Crystal record: BaSnAsI (Pmm2)

This crystal was derived from BaPbAsI (Pmm2; itself a randomly generated crystal) by replacing Pb by Sn.

VASP relaxed the cell in PBE, with PBE PAW potentials (As, Sn_d, I, Ba_sv), a 450 eV cutoff, Gaussian smearing of 0.02 eV. That geometry also served for the hybrid HSE06 (PySCF) and r2SCAN (VASP).

Computing times, on virtual CPUs of a shared server
Method | k-points | One run
PBE (VASP) | 7×6×4 | not given
r2SCAN (VASP) | 7×6×4 | not given
HSE06 (PySCF) | 4×3×2 | 17 min on 1 CPU
One run is the wall time to compute the 4-atom cell from scratch, at fixed geometry with those k-points, plus any analysis of its bands, orbitals and charges, which differs between methods.

A machine-learned potential finds that this structure, once disturbed, distorts and gains at least 77 meV per atom. The HSE06 k-mesh misses a band edge, which was reached by a step of 0.34 eV along the PBE bands. Spin-orbit coupling is left out of the properties listed below, though the crystal holds I. The formation energy's elemental references include the I2 molecule.

{"space_group": "Pmm2 (No. 25)", "abc_angstrom": [4.359, 5.448, 8.571], "angles": [90, 90, 90], "sites": [["As", "1b", 0, 0.5, 0.6837], ["I", "1c", 0.5, 0, 0.1893], ["Ba", "1a", 0, 0, 0.4829], ["Sn", "1d", 0.5, 0.5, 0.8803]]}

Ba has 2 As at 3.22 and 2 I at 3.33 Å.

Property | Method and value
Band gap (eV) | PBE gives 0.00, HSE06 gives 0.41, r2SCAN gives 0.10
Formation energy (eV/atom) | PBE gives −0.675
Volume per atom (Å³) | PBE gives 50.88

It has no band gap in PBE. The machine-learned potential MACE-MPA-0 has no result, as it relaxes the crystal to another structure.